Relaxed surfaces of AsInO3 (Pnma)

Miller indices refer to the conventional cell with roughly a = 6.0 Å, b = 7.8 Å, c = 5.2 Å. A slab's termination, or an adsorbate's site, needn't be the most stable one. Unless it was free, the lattice is the bulk crystal's, which may come from another functional.

A (001) slab (8 As, 8 In and 24 O atoms), relaxed in r2SCAN:
40
Lattice="6.1381 0 0 0 7.9164 0 0 0 23.9119" pbc="T T F"
O 1.73 4.582 7.315
O 1.73 7.292 7.315
O 5.758 1.979 7.356
As 3.982 1.979 7.653
As 2.772 5.937 7.684
In 0.092 3.963 8.296
In 0.092 7.912 8.296
O 4.183 0.558 8.744
O 4.183 3.4 8.744
O 5.685 5.937 9.082
O 2.724 5.937 9.581
O 1.192 0.654 10.021
O 1.192 3.305 10.021
In 3.124 4 10.562
In 3.124 7.874 10.562
As 0.129 1.979 10.662
As 6.066 5.937 10.836
O 5.062 4.546 11.38
O 5.062 7.329 11.38
O 3.506 1.979 11.509
O 0.437 1.979 12.403
O 1.993 4.546 12.532
O 1.993 7.329 12.532
As 2.997 5.937 13.076
As 3.198 1.979 13.25
In 0.055 4 13.35
In 0.055 7.874 13.35
O 4.261 0.654 13.891
O 4.261 3.305 13.891
O 5.793 5.937 14.331
O 2.616 5.937 14.83
O 1.114 0.558 15.168
O 1.114 3.4 15.168
In 3.161 3.963 15.615
In 3.161 7.912 15.615
As 5.841 5.937 16.228
As 0.913 1.979 16.259
O 2.689 1.979 16.556
O 4.799 4.582 16.597
O 4.799 7.292 16.597
